Relaxed structures from a DFT study of an adatom of Pd on free-standing monolayer 2H-MoSe2

They can include metastable forms and reference structures, such as a clean host or a free molecule. Learned potentials proposed many of the starting structures, and made any amorphous part.

A slab (Mo36PdSe72, charge +2, net moment 2 μB), relaxed in r2SCAN+rVV10:
109
Lattice="19.822 0 0 -9.911 17.1663 0 0 0 19" pbc="T T F"
Se 6.605 1.909 7.141
Se 9.912 1.907 7.129
Se 13.217 1.909 7.141
Se 4.957 4.764 7.141
Se 8.26 4.769 7.126
Se 11.563 4.769 7.126
Se 14.866 4.764 7.142
Se -3.303 7.626 7.131
Se 0 7.621 7.137
Se 3.303 7.626 7.131
Se 6.608 7.629 7.13
Se 9.912 7.629 7.127
Se 13.214 7.629 7.13
Se -4.957 10.492 7.131
Se -1.653 10.489 7.131
Se 1.653 10.489 7.131
Se 4.958 10.492 7.131
Se 8.263 10.492 7.142
Se 11.56 10.492 7.142
Se -3.31 13.355 7.136
Se 0 13.352 7.13
Se 3.31 13.354 7.136
Se -1.654 16.213 7.129
Se 1.655 16.213 7.129
Se 0 1.873 7.241
Se 3.304 1.906 7.163
Se 16.519 1.907 7.165
Se -1.651 4.753 7.163
Se 1.651 4.753 7.164
Se -6.619 13.359 7.161
Se 6.619 13.36 7.16
Se 9.912 13.352 7.166
Se -8.289 16.23 7.239
Se -4.968 16.218 7.161
Se 4.968 16.218 7.16
Se 8.289 16.23 7.24
Mo 3.319 0.023 8.844
Mo 6.62 0.001 8.801
Mo 13.204 0.001 8.801
Mo 16.501 0.021 8.845
Mo 1.68 2.859 8.847
Mo 4.96 2.863 8.812
Mo 8.264 2.866 8.791
Mo 11.559 2.866 8.791
Mo 14.861 2.863 8.813
Mo 18.144 2.861 8.848
Mo 0 5.729 8.814
Mo 3.312 5.73 8.803
Mo 6.614 5.723 8.791
Mo 9.911 5.722 8.787
Mo 13.209 5.722 8.792
Mo 16.511 5.73 8.803
Mo -4.954 8.583 8.79
Mo -1.652 8.581 8.792
Mo 1.653 8.581 8.792
Mo 4.954 8.583 8.789
Mo 8.262 8.578 8.792
Mo 11.561 8.579 8.792
Mo -6.602 11.434 8.802
Mo -3.305 11.444 8.792
Mo 0 11.443 8.789
Mo 3.306 11.443 8.792
Mo 6.603 11.435 8.802
Mo 9.912 11.438 8.813
Mo -4.95 14.301 8.812
Mo -1.652 14.307 8.791
Mo 1.652 14.307 8.791
Mo 4.95 14.301 8.812
Mo 8.269 14.282 8.845
Mo 11.553 14.283 8.846
Mo 0 17.164 8.788
Mo 0.001 0.001 8.93
Se 9.911 1.907 10.448
Se 6.608 7.629 10.45
Se 13.215 7.629 10.45
Se -1.651 10.491 10.449
Se 1.651 10.491 10.45
Se 0 13.35 10.449
Se 3.335 1.923 10.504
Se 6.626 1.911 10.459
Se 13.196 1.911 10.46
Se 16.488 1.922 10.503
Se -1.669 4.801 10.477
Se 1.67 4.8 10.475
Se 4.969 4.78 10.461
Se 8.264 4.771 10.451
Se 11.558 4.771 10.451
Se 14.854 4.78 10.461
Se -3.307 7.639 10.456
Se 0.001 7.643 10.461
Se 3.308 7.639 10.456
Se 9.912 7.624 10.451
Se -4.948 10.482 10.456
Se 4.949 10.482 10.456
Se 8.254 10.474 10.461
Se 11.569 10.474 10.461
Se -6.586 13.321 10.476
Se -3.291 13.345 10.459
Se 3.292 13.344 10.459
Se 6.587 13.321 10.476
Se 9.911 13.319 10.502
Se -4.918 16.21 10.474
Se -1.641 16.21 10.455
Se 1.641 16.21 10.455
Se 4.918 16.209 10.476
Se 0.002 2.052 10.562
Se -8.134 16.143 10.556
Se 8.135 16.142 10.555
Pd 0.004 0.004 11.874

A slab (Mo36PdSe72, charge +2), relaxed in r2SCAN+rVV10:
109
Lattice="19.822 0 0 -9.911 17.1663 0 0 0 19" pbc="T T F"
Se 6.61 1.909 7.144
Se 9.91 1.907 7.132
Se 13.221 1.911 7.145
Se 4.953 4.764 7.145
Se 8.262 4.772 7.131
Se 11.569 4.765 7.132
Se 14.866 4.761 7.145
Se -3.3 7.624 7.135
Se -0.004 7.62 7.139
Se 3.303 7.63 7.131
Se 6.611 7.627 7.132
Se 9.909 7.625 7.131
Se 13.215 7.63 7.133
Se -4.96 10.489 7.135
Se -1.653 10.493 7.132
Se 1.655 10.488 7.132
Se 4.953 10.49 7.131
Se 8.263 10.495 7.144
Se 11.563 10.487 7.143
Se -3.306 13.352 7.139
Se -0.004 13.351 7.132
Se 3.309 13.358 7.138
Se -1.653 16.217 7.135
Se 1.658 16.212 7.134
Se -0.004 1.867 7.247
Se 3.305 1.91 7.166
Se 16.528 1.902 7.178
Se -1.65 4.761 7.159
Se 1.653 4.753 7.162
Se 9.909 13.349 7.167
Se -6.619 13.362 7.166
Se 6.62 13.357 7.161
Se -8.282 16.225 7.243
Se -4.971 16.218 7.166
Se 4.961 16.215 7.157
Se 8.292 16.236 7.246
Mo 3.317 0.031 8.849
Mo 6.614 0.001 8.805
Mo 13.207 0.004 8.805
Mo 16.489 0.001 8.848
Mo -1.667 2.884 8.85
Mo 1.671 2.864 8.845
Mo 4.967 2.859 8.815
Mo 8.265 2.869 8.795
Mo 11.558 2.86 8.796
Mo 14.866 2.861 8.818
Mo 0.002 5.724 8.814
Mo 3.31 5.737 8.804
Mo 6.61 5.72 8.794
Mo 9.918 5.718 8.791
Mo 13.212 5.727 8.796
Mo 16.511 5.726 8.806
Mo -4.951 8.579 8.793
Mo -1.653 8.588 8.794
Mo 1.649 8.58 8.794
Mo 4.957 8.582 8.791
Mo 8.262 8.582 8.794
Mo 11.559 8.574 8.795
Mo -6.605 11.437 8.805
Mo -3.308 11.441 8.795
Mo 0.004 11.442 8.791
Mo 3.304 11.447 8.793
Mo 6.597 11.431 8.803
Mo 9.918 11.435 8.815
Mo -4.943 14.298 8.817
Mo -1.652 14.31 8.795
Mo 1.646 14.303 8.794
Mo 4.954 14.302 8.813
Mo 8.264 14.287 8.843
Mo 11.543 14.278 8.849
Mo 0.006 17.164 8.793
Mo -9.89 17.154 8.942
Se 3.331 1.93 10.504
Se 6.629 1.911 10.464
Se 9.91 1.906 10.454
Se 13.201 1.912 10.465
Se 16.498 1.917 10.499
Se -1.666 4.809 10.485
Se 1.67 4.8 10.478
Se 4.964 4.78 10.462
Se 8.265 4.775 10.455
Se 11.564 4.767 10.455
Se 14.855 4.778 10.466
Se -3.303 7.637 10.459
Se -0.002 7.641 10.46
Se 3.307 7.644 10.458
Se 6.61 7.628 10.451
Se 9.908 7.622 10.455
Se 13.216 7.631 10.455
Se -4.951 10.479 10.458
Se -1.65 10.495 10.453
Se 1.653 10.489 10.451
Se 4.944 10.481 10.457
Se 8.253 10.478 10.462
Se 11.57 10.47 10.464
Se -6.587 13.323 10.477
Se -3.288 13.342 10.464
Se -0.003 13.348 10.453
Se 3.292 13.347 10.459
Se 6.588 13.319 10.477
Se 9.903 13.317 10.503
Se -4.921 16.209 10.477
Se -1.64 16.214 10.458
Se 1.645 16.208 10.458
Se 4.913 16.204 10.484
Se 0 2.047 10.561
Se -8.126 16.136 10.566
Se 8.138 16.143 10.558
Pd -9.884 17.15 11.869

A slab (Mo36PdSe72), relaxed in r2SCAN+rVV10:
109
Lattice="19.822 0 0 -9.911 17.1663 0 0 0 19" pbc="T T F"
Se -1.653 10.489 7.145
Se 1.654 10.489 7.145
Se 0.001 13.353 7.145
Se 3.295 1.902 7.199
Se 6.6 1.908 7.164
Se 9.912 1.909 7.15
Se 13.223 1.908 7.164
Se 16.527 1.902 7.2
Se -1.65 4.756 7.18
Se 1.65 4.756 7.18
Se 4.953 4.761 7.165
Se 8.258 4.768 7.151
Se 11.565 4.767 7.151
Se 14.87 4.761 7.165
Se -3.303 7.626 7.151
Se 0 7.62 7.156
Se 3.304 7.626 7.151
Se 6.609 7.628 7.151
Se 9.911 7.631 7.152
Se 13.213 7.628 7.151
Se -4.958 10.492 7.151
Se 4.959 10.492 7.152
Se 8.264 10.497 7.166
Se 11.558 10.497 7.165
Se -6.617 13.359 7.18
Se -3.311 13.355 7.156
Se 3.312 13.355 7.156
Se 6.617 13.359 7.181
Se 9.911 13.361 7.201
Se -4.966 16.217 7.179
Se -1.654 16.214 7.15
Se 1.655 16.214 7.15
Se 4.967 16.216 7.18
Se 0 1.869 7.278
Se -8.292 16.231 7.278
Se 8.292 16.231 7.279
Mo 6.617 -0.001 8.82
Mo 9.911 -0.001 8.806
Mo 13.206 -0.001 8.82
Mo 4.96 2.863 8.836
Mo 8.261 2.862 8.811
Mo 11.561 2.862 8.811
Mo 14.863 2.863 8.836
Mo -3.307 5.73 8.82
Mo 0 5.727 8.831
Mo 3.307 5.73 8.82
Mo 6.609 5.723 8.811
Mo 9.911 5.722 8.807
Mo 13.213 5.723 8.811
Mo -4.955 8.583 8.806
Mo -1.652 8.585 8.806
Mo 1.653 8.585 8.806
Mo 4.956 8.583 8.807
Mo 8.259 8.581 8.812
Mo 11.563 8.581 8.812
Mo -6.602 11.437 8.821
Mo -3.302 11.442 8.806
Mo 0 11.444 8.801
Mo 3.302 11.442 8.807
Mo 6.602 11.437 8.821
Mo 9.911 11.439 8.837
Mo -4.95 14.302 8.831
Mo -1.649 14.304 8.806
Mo 1.65 14.304 8.806
Mo 4.951 14.302 8.831
Mo 3.33 0.005 8.869
Mo 16.492 0.005 8.87
Mo 1.67 2.88 8.869
Mo 18.152 2.88 8.869
Mo 8.251 14.279 8.871
Mo 11.572 14.279 8.87
Mo 0 -0.001 8.979
Se 3.325 1.919 10.517
Se 6.623 1.908 10.478
Se 9.911 1.906 10.465
Se 13.2 1.908 10.479
Se 16.497 1.919 10.517
Se -1.665 4.808 10.499
Se 1.666 4.808 10.499
Se 4.964 4.78 10.479
Se 8.263 4.77 10.466
Se 11.56 4.77 10.466
Se 14.858 4.78 10.479
Se -3.305 7.641 10.468
Se 0 7.645 10.471
Se 3.306 7.641 10.468
Se 6.607 7.629 10.467
Se 9.911 7.625 10.467
Se 13.216 7.63 10.466
Se -4.945 10.482 10.468
Se -1.648 10.492 10.461
Se 1.649 10.492 10.461
Se 4.946 10.482 10.469
Se 8.253 10.476 10.48
Se 11.57 10.477 10.479
Se -6.579 13.319 10.499
Se -3.289 13.343 10.47
Se 0 13.348 10.461
Se 3.29 13.343 10.471
Se 6.58 13.319 10.5
Se 9.912 13.327 10.518
Se -4.913 16.204 10.498
Se -1.64 16.208 10.468
Se 1.641 16.208 10.468
Se 4.914 16.204 10.499
Se 0.001 2.06 10.588
Se -8.126 16.136 10.588
Se 8.126 16.136 10.589
Pd 0.001 -0.001 11.855

A slab (Mo36PdSe72), relaxed in r2SCAN+rVV10:
109
Lattice="19.822 0 0 -9.911 17.1663 0 0 0 19" pbc="T T F"
Se 3.308 1.905 7.025
Se 6.61 1.906 7.021
Se 9.912 1.906 7.023
Se 13.213 1.905 7.028
Se -1.652 4.762 7.039
Se 1.652 4.772 7.027
Se 4.955 4.768 7.023
Se 8.26 4.767 7.021
Se 11.564 4.767 7.025
Se 14.866 4.772 7.028
Se -3.303 7.625 7.029
Se -0.001 7.625 7.028
Se 3.303 7.631 7.023
Se 6.607 7.629 7.021
Se 9.911 7.629 7.021
Se 13.215 7.63 7.023
Se -4.956 10.489 7.023
Se -1.651 10.489 7.023
Se 1.652 10.491 7.024
Se 4.954 10.491 7.023
Se 8.259 10.491 7.023
Se 11.564 10.489 7.022
Se 6.605 13.35 7.027
Se 9.914 13.348 7.027
Se -6.61 13.353 7.026
Se -3.304 13.352 7.022
Se 0.003 13.352 7.024
Se 3.308 13.355 7.029
Se -8.264 16.215 7.037
Se -4.959 16.213 7.027
Se -1.65 16.212 7.023
Se 1.658 16.214 7.03
Se 4.963 16.216 7.041
Se 0.002 1.908 7.05
Se 16.519 1.908 7.053
Se 8.261 16.212 7.051
Mo 3.303 -0.001 8.689
Mo 6.608 0 8.68
Mo 9.912 0 8.682
Mo 13.218 0 8.693
Mo -1.649 2.866 8.705
Mo 1.671 2.871 8.683
Mo 4.961 2.86 8.68
Mo 8.26 2.86 8.679
Mo 11.559 2.86 8.683
Mo 14.85 2.871 8.685
Mo -3.303 5.721 8.692
Mo -0.001 5.722 8.691
Mo 3.306 5.726 8.681
Mo 6.608 5.722 8.678
Mo 9.91 5.722 8.679
Mo 13.213 5.726 8.683
Mo -4.957 8.583 8.682
Mo -1.652 8.584 8.683
Mo 1.652 8.583 8.682
Mo 4.955 8.583 8.679
Mo 8.259 8.582 8.678
Mo 11.563 8.583 8.679
Mo -6.608 11.443 8.681
Mo -3.303 11.444 8.679
Mo 0 11.444 8.68
Mo 3.304 11.444 8.682
Mo 6.605 11.44 8.682
Mo 9.914 11.439 8.681
Mo -8.258 14.305 8.689
Mo -4.955 14.304 8.681
Mo -1.651 14.305 8.679
Mo 1.653 14.305 8.684
Mo 4.957 14.306 8.692
Mo 8.26 14.286 8.684
Mo -9.905 17.164 8.704
Mo 6.607 17.164 8.706
Se 3.316 1.91 10.342
Se 6.611 1.907 10.337
Se 9.908 1.907 10.339
Se 13.206 1.91 10.346
Se 1.66 4.775 10.343
Se 4.959 4.77 10.336
Se 8.259 4.768 10.335
Se 11.559 4.77 10.338
Se 14.859 4.776 10.345
Se -3.305 7.633 10.342
Se 0.001 7.633 10.342
Se 3.305 7.632 10.338
Se 6.608 7.628 10.335
Se 9.91 7.629 10.336
Se 13.212 7.633 10.339
Se -4.955 10.491 10.337
Se -1.652 10.492 10.338
Se 1.651 10.491 10.338
Se 4.954 10.487 10.339
Se 8.259 10.486 10.337
Se 11.564 10.487 10.338
Se -6.604 13.348 10.341
Se 3.302 13.35 10.343
Se 6.607 13.341 10.344
Se 9.915 13.34 10.343
Se -3.302 13.351 10.337
Se 0 13.351 10.338
Se -4.952 16.211 10.34
Se -1.652 16.212 10.337
Se 1.65 16.212 10.343
Se 0.019 1.917 10.374
Se 16.505 1.917 10.374
Se -1.651 4.774 10.356
Se -8.254 16.209 10.355
Se 4.955 16.21 10.357
Se 8.262 16.194 10.375
Pd 18.174 0.954 11.979

A slab (Mo36PdSe72, charge +1, net moment 1 μB), relaxed in HSE06:
109
Lattice="19.6876 0 0 -9.8438 17.05 0 0 0 19" pbc="T T F"
Se 3.287 1.9 7.027
Se 6.564 1.898 7.019
Se 9.844 1.896 7.011
Se 13.124 1.898 7.018
Se 16.4 1.9 7.026
Se -1.645 4.723 7.044
Se 1.645 4.723 7.044
Se 4.925 4.738 7.023
Se 8.205 4.74 7.013
Se 11.483 4.74 7.013
Se 14.763 4.738 7.023
Se -3.282 7.575 7.022
Se 0 7.563 7.03
Se 3.283 7.575 7.022
Se 6.565 7.58 7.018
Se 9.844 7.581 7.017
Se 13.123 7.58 7.018
Se -4.924 10.419 7.021
Se -1.641 10.413 7.02
Se 1.642 10.413 7.02
Se 4.925 10.419 7.021
Se 8.206 10.422 7.027
Se 11.482 10.422 7.026
Se -6.57 13.261 7.033
Se -3.286 13.26 7.02
Se 0 13.257 7.015
Se 3.287 13.26 7.021
Se 6.571 13.261 7.034
Se 9.844 13.263 7.044
Se -4.923 16.105 7.028
Se -1.64 16.102 7.012
Se 1.64 16.102 7.012
Se 4.923 16.106 7.028
Se 0 1.891 7.073
Se -8.208 16.105 7.064
Se 8.208 16.105 7.065
Mo 0 0.004 8.711
Mo 3.298 0.019 8.689
Mo 6.571 0.002 8.669
Mo 9.844 0.001 8.662
Mo 13.117 0.002 8.669
Mo 16.39 0.02 8.689
Mo 1.673 2.83 8.706
Mo 4.93 2.845 8.679
Mo 8.207 2.845 8.664
Mo 11.481 2.845 8.664
Mo 14.758 2.845 8.679
Mo 18.014 2.83 8.705
Mo 0 5.673 8.691
Mo 3.29 5.686 8.68
Mo 6.568 5.685 8.669
Mo 9.844 5.685 8.666
Mo 13.12 5.685 8.669
Mo 16.398 5.686 8.679
Mo -1.642 8.52 8.674
Mo 1.642 8.52 8.674
Mo 4.924 8.524 8.671
Mo 8.204 8.524 8.672
Mo 11.484 8.524 8.671
Mo 14.764 8.524 8.671
Mo -6.561 11.363 8.678
Mo -3.281 11.364 8.67
Mo 0 11.363 8.668
Mo 3.282 11.364 8.671
Mo 6.562 11.363 8.678
Mo 9.844 11.363 8.686
Mo -4.922 14.208 8.678
Mo -1.64 14.208 8.666
Mo 1.64 14.208 8.666
Mo 4.923 14.208 8.678
Mo 8.201 14.197 8.703
Mo 11.488 14.197 8.702
Se 6.579 1.896 10.321
Se 9.844 1.895 10.314
Se 13.108 1.896 10.321
Se -1.658 4.749 10.337
Se 1.658 4.749 10.337
Se 4.936 4.743 10.327
Se 8.208 4.737 10.318
Se 11.48 4.737 10.318
Se 14.752 4.744 10.327
Se -3.286 7.583 10.326
Se 0 7.58 10.329
Se 3.287 7.583 10.327
Se 6.565 7.577 10.322
Se 9.844 7.575 10.321
Se 13.123 7.577 10.322
Se -4.917 10.415 10.324
Se -1.639 10.418 10.321
Se 1.64 10.418 10.321
Se 4.918 10.415 10.324
Se 8.2 10.41 10.329
Se 11.489 10.41 10.329
Se -6.546 13.244 10.337
Se 6.547 13.244 10.337
Se 9.845 13.242 10.346
Se -3.274 13.259 10.321
Se 0 13.26 10.316
Se 3.275 13.259 10.321
Se -4.898 16.104 10.327
Se -1.633 16.102 10.317
Se 1.633 16.102 10.317
Se 4.898 16.105 10.327
Se -0.001 1.941 10.359
Se 3.318 1.899 10.35
Se 16.37 1.9 10.35
Se -8.141 16.084 10.353
Se 8.142 16.085 10.354
Pd -0.007 0.112 11.989

A slab (Mo36PdSe72), relaxed in HSE06:
109
Lattice="19.6876 0 0 -9.8438 17.05 0 0 0 19" pbc="T T F"
Se 6.558 1.895 7.14
Se 9.844 1.895 7.13
Se 13.131 1.895 7.141
Se 4.92 4.73 7.141
Se 8.203 4.735 7.13
Se 11.485 4.735 7.13
Se 14.768 4.731 7.14
Se -3.281 7.576 7.13
Se 0 7.571 7.135
Se 3.281 7.575 7.13
Se 6.564 7.576 7.13
Se 9.844 7.578 7.13
Se 13.124 7.577 7.13
Se -4.924 10.42 7.13
Se -1.641 10.419 7.127
Se 1.641 10.419 7.127
Se 4.923 10.42 7.13
Se 8.207 10.423 7.14
Se 11.481 10.424 7.14
Se -3.287 13.264 7.135
Se 0 13.262 7.127
Se 3.287 13.264 7.135
Se -1.642 16.104 7.13
Se 1.643 16.103 7.131
Se 0.001 1.856 7.244
Se 3.275 1.891 7.169
Se 16.414 1.89 7.169
Se -1.64 4.727 7.152
Se 1.64 4.725 7.153
Se -6.57 13.266 7.152
Se 6.57 13.266 7.153
Se 9.844 13.268 7.169
Se -8.236 16.121 7.243
Se -4.931 16.106 7.153
Se 4.932 16.106 7.153
Se 8.237 16.121 7.244
Mo 3.305 0.006 8.83
Mo 6.571 -0.001 8.789
Mo 9.844 0 8.779
Mo 13.118 -0.001 8.79
Mo 16.383 0.005 8.831
Mo 4.926 2.844 8.802
Mo 8.206 2.842 8.782
Mo 11.483 2.842 8.782
Mo 14.762 2.844 8.802
Mo 1.658 2.859 8.83
Mo 18.031 2.86 8.829
Mo -3.284 5.691 8.789
Mo 0 5.687 8.798
Mo 3.285 5.69 8.789
Mo 6.565 5.684 8.782
Mo 9.844 5.683 8.779
Mo 13.123 5.684 8.782
Mo -4.922 8.525 8.779
Mo -1.641 8.527 8.779
Mo 1.641 8.526 8.779
Mo 4.922 8.524 8.779
Mo 8.203 8.522 8.782
Mo 11.484 8.523 8.782
Mo -6.558 11.36 8.789
Mo -3.28 11.365 8.779
Mo 0 11.366 8.776
Mo 3.28 11.365 8.78
Mo 6.558 11.359 8.789
Mo 9.843 11.361 8.801
Mo -4.918 14.206 8.798
Mo -1.638 14.208 8.78
Mo 1.639 14.208 8.78
Mo 4.918 14.206 8.798
Mo 8.196 14.184 8.83
Mo 11.492 14.184 8.83
Mo 0 -0.001 8.94
Se 6.576 1.895 10.44
Se 9.844 1.894 10.431
Se 13.113 1.895 10.44
Se 4.929 4.746 10.44
Se 8.206 4.737 10.431
Se 11.482 4.737 10.431
Se 14.759 4.747 10.44
Se -3.283 7.587 10.433
Se 0 7.59 10.435
Se 3.283 7.587 10.433
Se 6.562 7.578 10.431
Se 9.844 7.574 10.431
Se 13.126 7.578 10.43
Se -4.915 10.413 10.433
Se -1.638 10.42 10.428
Se 1.638 10.42 10.428
Se 4.914 10.412 10.433
Se 8.198 10.407 10.44
Se 11.49 10.408 10.44
Se -3.27 13.255 10.435
Se 0 13.258 10.428
Se 3.271 13.254 10.435
Se -1.631 16.099 10.433
Se 1.632 16.099 10.433
Se 3.302 1.906 10.472
Se 16.388 1.906 10.471
Se 0 2.036 10.533
Se -1.653 4.771 10.456
Se 1.654 4.771 10.457
Se -6.538 13.232 10.457
Se 6.539 13.232 10.457
Se 9.844 13.237 10.471
Se -8.081 16.032 10.533
Se 8.081 16.031 10.534
Se -4.885 16.096 10.457
Se 4.886 16.096 10.457
Pd -0.001 0.002 11.873

A slab (Mo36PdSe72, charge +2), relaxed in HSE06:
109
Lattice="19.6876 0 0 -9.8438 17.05 0 0 0 19" pbc="T T F"
Se 3.287 1.896 7.126
Se 6.56 1.896 7.113
Se 9.844 1.898 7.101
Se 13.128 1.896 7.113
Se 16.402 1.896 7.128
Se -1.639 4.718 7.141
Se 1.639 4.718 7.141
Se 4.927 4.739 7.112
Se 8.209 4.739 7.099
Se 11.481 4.738 7.099
Se 14.762 4.739 7.112
Se -3.284 7.574 7.107
Se 0 7.574 7.11
Se 3.285 7.575 7.107
Se 6.563 7.579 7.104
Se 9.844 7.585 7.102
Se 13.126 7.579 7.104
Se -4.925 10.425 7.107
Se -1.639 10.416 7.105
Se 1.639 10.415 7.105
Se 4.925 10.424 7.106
Se 8.209 10.423 7.115
Se 11.479 10.423 7.115
Se -6.568 13.265 7.127
Se -3.29 13.262 7.11
Se 0 13.264 7.103
Se 3.29 13.262 7.11
Se 6.568 13.265 7.126
Se 9.844 13.27 7.148
Se -4.933 16.11 7.131
Se -1.639 16.101 7.1
Se 1.64 16.1 7.1
Se 4.933 16.11 7.13
Se 0 1.869 7.204
Se -8.238 16.119 7.208
Se 8.239 16.119 7.207
Mo 3.291 0.023 8.801
Mo 9.844 0 8.753
Mo 16.396 0.021 8.8
Mo 1.677 2.825 8.811
Mo 8.205 2.847 8.755
Mo 11.484 2.847 8.755
Mo 18.012 2.826 8.811
Mo 4.924 2.851 8.774
Mo 14.764 2.852 8.775
Mo 0 5.698 8.782
Mo 3.29 5.688 8.769
Mo 6.573 5.684 8.757
Mo 9.845 5.69 8.753
Mo 13.116 5.684 8.758
Mo 16.398 5.687 8.769
Mo -4.922 8.53 8.758
Mo -1.643 8.521 8.761
Mo 1.644 8.52 8.76
Mo 4.923 8.53 8.757
Mo 8.202 8.523 8.759
Mo 11.487 8.522 8.759
Mo -3.278 11.363 8.759
Mo 0 11.369 8.756
Mo 3.278 11.363 8.758
Mo 6.563 11.361 8.769
Mo 9.845 11.363 8.78
Mo 13.125 11.361 8.77
Mo -8.191 14.188 8.81
Mo -4.92 14.207 8.776
Mo -1.643 14.208 8.757
Mo 1.643 14.208 8.756
Mo 4.922 14.207 8.775
Mo 8.191 14.188 8.809
Mo -3.265 17.048 8.765
Mo 3.266 17.048 8.764
Mo 0.001 0.026 8.893
Se 6.579 1.897 10.414
Se 9.844 1.897 10.405
Se 13.11 1.896 10.414
Se 8.212 4.739 10.41
Se 11.477 4.738 10.41
Se -1.657 4.762 10.43
Se 1.658 4.761 10.43
Se 4.939 4.751 10.42
Se 14.749 4.751 10.42
Se -3.288 7.586 10.416
Se 0 7.595 10.424
Se 3.289 7.586 10.415
Se 6.563 7.578 10.41
Se 9.844 7.578 10.411
Se 13.126 7.578 10.41
Se -4.916 10.416 10.415
Se -1.636 10.419 10.41
Se 1.637 10.419 10.41
Se 4.916 10.416 10.415
Se 8.201 10.406 10.422
Se 11.487 10.405 10.422
Se -6.536 13.232 10.44
Se 6.537 13.232 10.44
Se -3.272 13.255 10.416
Se 0 13.263 10.408
Se 3.273 13.255 10.415
Se -4.89 16.105 10.428
Se -1.627 16.099 10.413
Se 1.628 16.099 10.413
Se 4.89 16.105 10.428
Se 3.32 1.905 10.461
Se 16.369 1.904 10.46
Se 0.001 2.035 10.519
Se 9.843 13.237 10.451
Se -8.094 16.044 10.5
Se 8.096 16.045 10.498
Pd 0.003 0.049 11.901

A slab (Mo36PdSe72, charge -1, net moment 1 μB), relaxed in r2SCAN+rVV10:
109
Lattice="19.822 0 0 -9.911 17.1663 0 0 0 19" pbc="T T F"
Se 3.299 1.904 7.196
Se 6.602 1.909 7.168
Se 9.911 1.908 7.157
Se 13.221 1.909 7.168
Se 16.524 1.904 7.196
Se -1.65 4.76 7.18
Se 1.651 4.76 7.18
Se 4.955 4.762 7.168
Se 8.259 4.768 7.158
Se 11.564 4.768 7.158
Se 14.868 4.762 7.168
Se -3.304 7.627 7.157
Se 0.001 7.623 7.161
Se 3.305 7.627 7.157
Se 6.609 7.628 7.157
Se 9.912 7.629 7.158
Se 13.214 7.628 7.157
Se -4.957 10.49 7.157
Se -1.652 10.49 7.154
Se 1.653 10.49 7.154
Se 4.958 10.49 7.157
Se 8.265 10.494 7.168
Se 11.559 10.495 7.168
Se -6.613 13.357 7.18
Se -3.309 13.354 7.161
Se 0.001 13.351 7.154
Se 3.31 13.354 7.161
Se 6.614 13.357 7.18
Se 9.911 13.357 7.196
Se -4.963 16.215 7.18
Se -1.652 16.214 7.157
Se 1.654 16.214 7.157
Se 4.964 16.215 7.18
Se 0 1.873 7.272
Se -8.288 16.229 7.272
Se 8.289 16.229 7.272
Mo 6.616 -0.001 8.821
Mo 9.912 0 8.811
Mo 13.207 -0.001 8.821
Mo 4.96 2.863 8.835
Mo 8.262 2.861 8.815
Mo 11.561 2.861 8.815
Mo 14.863 2.863 8.835
Mo -3.307 5.729 8.821
Mo 0.001 5.729 8.83
Mo 3.308 5.729 8.821
Mo 6.61 5.724 8.815
Mo 9.912 5.722 8.812
Mo 13.213 5.723 8.815
Mo -4.956 8.582 8.811
Mo -1.651 8.585 8.811
Mo 1.652 8.585 8.811
Mo 4.957 8.582 8.811
Mo 8.259 8.58 8.815
Mo 11.564 8.58 8.815
Mo -6.603 11.437 8.821
Mo -3.301 11.443 8.811
Mo 0.001 11.444 8.807
Mo 3.302 11.443 8.811
Mo 6.604 11.437 8.821
Mo 9.912 11.44 8.835
Mo -4.949 14.301 8.83
Mo -1.65 14.303 8.811
Mo 1.651 14.303 8.811
Mo 4.95 14.301 8.83
Mo 3.332 0.007 8.863
Mo 16.491 0.008 8.863
Mo 1.673 2.88 8.863
Mo 18.15 2.88 8.863
Mo 8.253 14.277 8.863
Mo 11.57 14.277 8.863
Mo 0.001 0 8.964
Se 3.324 1.918 10.511
Se 6.62 1.908 10.478
Se 9.911 1.905 10.468
Se 13.203 1.908 10.478
Se 16.499 1.918 10.511
Se -1.664 4.806 10.494
Se 1.665 4.806 10.494
Se 4.963 4.778 10.478
Se 8.263 4.77 10.468
Se 11.56 4.77 10.468
Se 14.86 4.778 10.478
Se -3.306 7.64 10.469
Se 0.001 7.642 10.472
Se 3.307 7.64 10.469
Se 6.607 7.63 10.468
Se 9.912 7.626 10.468
Se 13.217 7.63 10.468
Se -4.947 10.483 10.469
Se -1.648 10.492 10.464
Se 1.65 10.492 10.464
Se 4.948 10.483 10.469
Se 8.255 10.479 10.478
Se 11.568 10.479 10.478
Se -6.58 13.321 10.494
Se -3.291 13.344 10.472
Se 0.001 13.348 10.464
Se 3.293 13.344 10.472
Se 6.581 13.321 10.494
Se 9.911 13.329 10.511
Se -4.916 16.204 10.494
Se -1.641 16.209 10.469
Se 1.642 16.209 10.469
Se 4.917 16.204 10.494
Se 0.001 2.056 10.575
Se -8.129 16.137 10.575
Se 8.13 16.137 10.575
Pd 0 -0.001 11.846
